Relaxed structures: Fm-3m TiN(100) on Pm-3m HoTl(100)

8 cells of TiN(100) on 5 of HoTl(100), with [010] along [012]; the film is strained by −1.5% and −1.5% in the plane and +0.7% along its normal. The learned potential PET-MAD placed the film on the substrate, for up to three pairs of terminations. DFT then relaxed up to 6 Å on each side of the interface, with the rest of the substrate held and the rest of the film rigid, and the same atoms of each slab alone.

The interface (20 Ho, 48 N, 48 Ti and 20 Tl atoms), relaxed in r2SCAN+rVV10:
136
Lattice="3.7311 7.4621 0 -7.4621 3.7311 0 0 0 40.32" pbc="T T F"
Tl -1.864 1.862 6.99
Tl -5.595 5.593 6.99
Tl -1.864 5.593 6.99
Tl 1.867 5.593 6.99
Tl -1.864 9.324 6.99
Ho 0.001 0 8.723
Ho -3.73 3.731 8.723
Ho 0.001 3.731 8.723
Ho -3.73 7.462 8.723
Ho 0.001 7.462 8.723
Tl -1.859 1.87 10.575
Tl -5.59 5.601 10.575
Tl -1.859 5.601 10.575
Tl 1.873 5.601 10.575
Tl -1.859 9.332 10.575
Ho 0 0 12.519
Ho -3.731 3.731 12.519
Ho 0 3.731 12.519
Ho -3.731 7.462 12.519
Ho 0 7.462 12.519
Tl -1.866 1.865 14.384
Tl -5.597 5.597 14.384
Tl -1.866 5.597 14.384
Tl 1.865 5.597 14.384
Tl -1.866 9.328 14.384
Ho -3.681 7.445 16.21
Ho -0.077 3.719 16.339
Ho -0.132 7.482 16.287
Ho -7.289 3.707 16.367
Ho -3.728 3.724 16.411
Tl 1.833 5.62 17.778
Tl -1.839 1.726 18.024
Tl -5.41 5.712 18.216
Tl -1.93 9.02 18.446
Tl -2.069 5.774 18.482
Ho -3.681 3.185 20.134
Ho -0.401 3.684 20.07
Ho -7.063 4.017 20.093
Ho 0.707 7.106 20.146
Ho -4.516 8.045 20.19
N -3.394 2.614 22.436
N -0.532 3.516 22.418
N -7.095 4.418 22.418
N -4.252 5.366 22.51
N -1.46 6.326 22.538
N 1.261 7.243 22.452
N -5.159 8.137 22.483
N -2.458 9.093 22.541
Ti -1.53 1.663 22.56
Ti -2.404 4.505 22.644
Ti 0.398 5.351 22.639
Ti -6.09 6.271 22.6
Ti -4.309 10.01 22.642
Ti -5.244 3.509 22.681
Ti -3.287 7.191 22.747
Ti -0.64 8.215 22.668
N -1.498 1.649 24.617
N -6.146 6.299 24.639
Ti 0.348 0.719 24.673
Ti -3.34 2.579 24.666
N -5.226 3.507 24.684
Ti -0.546 3.487 24.652
N -2.408 4.44 24.664
Ti -4.294 5.351 24.745
N 0.39 5.364 24.668
N -3.343 7.23 24.71
Ti 1.312 7.251 24.66
Ti -5.232 8.168 24.679
N -0.562 8.187 24.673
Ti -2.441 9.133 24.748
N -4.3 10.035 24.676
Ti -1.437 6.294 24.757
Ti -1.49 1.644 26.756
N -3.347 2.575 26.825
Ti -5.217 3.51 26.79
N -0.552 3.501 26.817
N -7.092 4.443 26.822
Ti -2.424 4.466 26.783
Ti 0.371 5.376 26.778
Ti -6.135 6.291 26.772
Ti -3.34 7.227 26.805
N 1.313 7.243 26.824
N -5.219 8.17 26.833
Ti -0.572 8.157 26.787
Ti -4.276 10.036 26.778
N -4.287 5.371 26.852
N -1.483 6.301 26.858
N -2.42 9.105 26.856
N -1.486 1.641 28.921
N -5.217 3.506 28.921
N -2.418 4.439 28.921
N 0.38 5.372 28.921
N -6.15 6.305 28.921
N -3.351 7.237 28.921
N -0.553 8.17 28.921
N -4.284 10.036 28.921
Ti -3.353 2.575 28.955
Ti -0.554 3.507 28.955
Ti -7.084 4.44 28.955
Ti -4.286 5.373 28.955
Ti -1.487 6.306 28.955
Ti 1.311 7.238 28.955
Ti -5.218 8.171 28.955
Ti -2.42 9.104 28.955
Ti -1.49 1.64 31.04
Ti -5.221 3.505 31.04
Ti -2.422 4.438 31.04
Ti 0.376 5.371 31.04
Ti -6.153 6.303 31.04
Ti -3.355 7.236 31.04
Ti -0.557 8.169 31.04
Ti -4.288 10.034 31.04
N -3.353 2.573 31.062
N -0.555 3.505 31.062
N -7.084 4.438 31.062
N -4.286 5.371 31.062
N -1.488 6.304 31.062
N 1.311 7.236 31.062
N -5.219 8.169 31.062
N -2.421 9.102 31.062
Ti -3.353 2.572 33.058
Ti -0.554 3.505 33.058
Ti -7.084 4.437 33.058
Ti -4.285 5.37 33.058
Ti -1.487 6.303 33.058
Ti 1.311 7.236 33.058
Ti -5.218 8.168 33.058
Ti -2.42 9.101 33.058
N -1.486 1.641 33.257
N -5.217 3.507 33.257
N -2.419 4.44 33.257
N 0.379 5.372 33.257
N -6.15 6.305 33.257
N -3.352 7.238 33.257
N -0.553 8.171 33.257
N -4.285 10.036 33.257

The strained slab of Fm-3m TiN(100) alone (48 N and 48 Ti atoms), relaxed in r2SCAN+rVV10:
96
Lattice="3.7311 7.4621 0 -7.4621 3.7311 0 0 0 24" pbc="T T F"
N -3.344 2.566 6.635
N -0.546 3.498 6.635
N -7.075 4.431 6.636
N -4.277 5.364 6.635
N -1.478 6.297 6.635
N 1.32 7.23 6.636
N -5.21 8.162 6.635
N -2.411 9.095 6.635
Ti -1.479 1.633 6.809
Ti -5.21 3.498 6.809
Ti -2.411 4.431 6.809
Ti 0.387 5.364 6.809
Ti -6.142 6.297 6.809
Ti -3.344 7.23 6.809
Ti -0.546 8.162 6.809
Ti -4.277 10.028 6.809
N -1.478 1.633 8.789
N -5.21 3.499 8.789
N -2.411 4.431 8.789
N 0.387 5.364 8.789
N -6.142 6.297 8.789
N -3.344 7.23 8.789
N -0.546 8.163 8.789
N -4.277 10.028 8.789
Ti -3.344 2.566 8.86
Ti -0.546 3.499 8.86
Ti -7.075 4.431 8.86
Ti -4.277 5.364 8.86
Ti -1.478 6.297 8.86
Ti 1.32 7.23 8.86
Ti -5.21 8.162 8.86
Ti -2.411 9.095 8.86
Ti -1.478 1.633 10.91
Ti -5.21 3.499 10.91
Ti -2.411 4.431 10.91
Ti 0.387 5.364 10.91
Ti -6.142 6.297 10.91
Ti -3.344 7.23 10.91
Ti -0.546 8.162 10.91
Ti -4.277 10.028 10.91
N -3.344 2.566 10.974
N -0.546 3.499 10.974
N -7.075 4.431 10.974
N -4.277 5.364 10.974
N -1.478 6.297 10.974
N 1.32 7.23 10.974
N -5.209 8.163 10.974
N -2.411 9.095 10.974
N -1.478 1.633 13.049
N -5.208 3.498 13.049
N -2.41 4.431 13.049
N 0.388 5.364 13.049
N -6.141 6.296 13.049
N -3.343 7.229 13.049
N -0.545 8.162 13.049
N -4.276 10.028 13.049
Ti -3.344 2.566 13.083
Ti -0.546 3.499 13.083
Ti -7.075 4.432 13.083
Ti -4.277 5.365 13.083
Ti -1.479 6.297 13.083
Ti 1.319 7.23 13.083
Ti -5.21 8.163 13.083
Ti -2.412 9.096 13.083
Ti -1.481 1.631 15.168
N -3.345 2.564 15.19
Ti -5.212 3.497 15.168
N -0.547 3.497 15.19
N -7.076 4.43 15.19
Ti -2.414 4.43 15.168
N -4.278 5.363 15.19
Ti 0.384 5.362 15.168
Ti -6.145 6.295 15.168
N -1.479 6.295 15.19
Ti -3.347 7.228 15.168
N 1.319 7.228 15.19
N -5.21 8.161 15.19
Ti -0.549 8.161 15.168
N -2.412 9.094 15.19
Ti -4.28 10.026 15.168
Ti -3.344 2.564 17.186
Ti -0.546 3.497 17.186
Ti -7.075 4.429 17.186
Ti -4.277 5.362 17.186
Ti -1.479 6.295 17.186
Ti 1.319 7.227 17.186
Ti -5.21 8.16 17.186
Ti -2.412 9.093 17.186
N -1.478 1.633 17.385
N -5.209 3.499 17.385
N -2.411 4.431 17.385
N 0.388 5.364 17.385
N -6.142 6.297 17.385
N -3.343 7.23 17.385
N -0.545 8.162 17.385
N -4.276 10.028 17.385

The interface (20 Ho, 48 N, 48 Ti and 20 Tl atoms), relaxed in r2SCAN+rVV10:
136
Lattice="3.7311 7.4621 0 -7.4621 3.7311 0 0 0 40.32" pbc="T T F"
Ho -3.737 3.723 6.775
Ho -0.006 3.723 6.775
Ho -3.737 7.454 6.775
Ho -0.006 7.454 6.775
Ho 3.725 7.454 6.775
Tl -1.867 1.864 8.531
Tl -5.598 5.595 8.531
Tl -1.867 5.595 8.531
Tl 1.864 5.595 8.531
Tl -1.867 9.326 8.531
Ho -3.734 3.729 10.555
Ho -0.003 3.729 10.555
Ho -3.734 7.46 10.555
Ho -0.003 7.46 10.555
Ho 3.728 7.46 10.555
Tl -1.866 1.865 12.451
Tl -5.597 5.597 12.451
Tl -1.866 5.597 12.451
Tl 1.865 5.597 12.451
Tl -1.866 9.328 12.451
Ho 0 0 14.316
Ho -3.731 3.731 14.316
Ho 0 3.731 14.316
Ho -3.731 7.462 14.316
Ho 0 7.462 14.316
Tl -1.828 1.833 16.231
Tl -5.636 5.601 16.244
Tl -1.875 5.574 16.174
Tl 1.892 5.596 16.213
Tl -1.861 9.378 16.195
Ho -0.005 7.427 18.045
Ho -3.732 3.731 18.127
Ho -3.668 7.49 18.053
Ho -0.042 3.751 18.169
Ho -3.706 11.18 18.293
Tl -5.509 5.73 19.822
Tl -1.97 1.813 19.878
Tl 1.851 5.531 19.884
Tl -1.907 5.643 19.893
Tl -1.769 9.255 19.906
Ti -1.333 1.204 22.715
N -3.221 2.147 22.704
Ti -5.083 3.086 22.717
N -0.402 3.078 22.687
N -6.951 4.001 22.681
Ti -2.274 3.99 22.719
N -4.139 4.922 22.697
Ti 0.527 4.933 22.713
Ti -6.02 5.866 22.719
N -1.333 5.874 22.677
Ti -3.227 6.793 22.732
N 1.445 6.82 22.701
N -5.068 7.724 22.701
Ti -0.405 7.744 22.744
N -2.292 8.655 22.686
Ti -4.147 9.602 22.701
N -1.348 1.208 24.776
Ti -3.207 2.145 24.826
N -5.078 3.069 24.774
Ti -0.406 3.071 24.845
Ti -6.947 4.005 24.849
N -2.277 4.004 24.775
Ti -4.148 4.93 24.833
N 0.525 4.938 24.77
N -6.007 5.869 24.776
Ti -1.343 5.861 24.828
N -3.211 6.798 24.773
Ti 1.458 6.802 24.828
Ti -5.079 7.733 24.829
N -0.413 7.737 24.777
Ti -2.285 8.673 24.827
N -4.148 9.599 24.768
Ti -1.335 1.207 26.917
Ti -5.087 3.074 26.917
Ti -2.27 4.005 26.917
Ti 0.514 4.935 26.915
Ti -6.017 5.862 26.917
Ti -3.205 6.798 26.913
Ti -0.42 7.734 26.912
Ti -4.136 9.605 26.916
N -3.212 2.137 26.973
N -0.412 3.071 26.976
N -6.942 4.003 26.977
N -4.143 4.937 26.973
N -1.344 5.871 26.967
N 1.452 6.803 26.971
N -5.076 7.734 26.973
N -2.278 8.665 26.968
N -1.344 1.204 29.059
Ti -3.211 2.138 29.092
N -5.075 3.07 29.059
Ti -0.413 3.071 29.092
Ti -6.942 4.004 29.092
N -2.277 4.003 29.059
Ti -4.144 4.936 29.092
N 0.521 4.936 29.059
N -6.008 5.868 29.059
Ti -1.346 5.869 29.092
N -3.21 6.801 29.059
Ti 1.453 6.802 29.092
Ti -5.077 7.735 29.092
N -0.411 7.734 29.059
Ti -2.278 8.667 29.092
N -4.142 9.599 29.059
Ti -1.348 1.203 31.178
N -3.212 2.136 31.2
Ti -5.079 3.069 31.178
N -0.413 3.069 31.2
N -6.943 4.002 31.2
Ti -2.281 4.002 31.178
N -4.144 4.935 31.2
Ti 0.518 4.934 31.178
Ti -6.012 5.867 31.178
N -1.346 5.867 31.2
Ti -3.213 6.8 31.178
N 1.452 6.8 31.2
N -5.077 7.733 31.2
Ti -0.415 7.733 31.178
N -2.279 8.666 31.2
Ti -4.146 9.598 31.178
Ti -3.211 2.136 33.195
Ti -0.413 3.068 33.195
Ti -6.942 4.001 33.195
Ti -4.144 4.934 33.195
Ti -1.345 5.867 33.195
Ti 1.453 6.799 33.195
Ti -5.077 7.732 33.195
Ti -2.278 8.665 33.195
N -1.345 1.205 33.395
N -5.076 3.071 33.395
N -2.277 4.003 33.395
N 0.521 4.936 33.395
N -6.008 5.869 33.395
N -3.21 6.802 33.395
N -0.412 7.734 33.395
N -4.143 9.6 33.395

The slab of Pm-3m HoTl(100) alone (20 Ho and 20 Tl atoms), relaxed in r2SCAN+rVV10:
40
Lattice="3.7311 7.4621 0 -7.4621 3.7311 0 0 0 26.88" pbc="T T F"
Ho -3.737 3.723 6.896
Ho -0.006 3.723 6.896
Ho -3.737 7.454 6.896
Ho -0.006 7.454 6.896
Ho 3.725 7.454 6.896
Tl -1.867 1.864 8.652
Tl -5.598 5.595 8.652
Tl -1.867 5.595 8.652
Tl 1.864 5.595 8.652
Tl -1.867 9.326 8.652
Ho -3.734 3.729 10.675
Ho -0.003 3.729 10.675
Ho -3.734 7.46 10.675
Ho -0.003 7.46 10.675
Ho 3.728 7.46 10.675
Tl -1.866 1.865 12.571
Tl -5.597 5.597 12.571
Tl -1.866 5.597 12.571
Tl 1.865 5.597 12.571
Tl -1.866 9.328 12.571
Ho 0 0 14.437
Ho -3.731 3.731 14.437
Ho 0 3.731 14.437
Ho -3.731 7.462 14.437
Ho 0 7.462 14.437
Tl -1.861 1.866 16.332
Tl -5.593 5.6 16.333
Tl -1.862 5.599 16.332
Tl 1.868 5.598 16.334
Tl -1.865 9.33 16.332
Ho -7.461 3.731 18.217
Ho -3.726 3.733 18.203
Ho 0.005 3.727 18.214
Ho -3.727 7.468 18.218
Ho 0 7.462 18.208
Tl -1.871 1.867 19.919
Tl -5.588 5.592 19.922
Tl -1.863 5.593 19.918
Tl 1.862 5.601 19.926
Tl -1.853 9.332 19.921
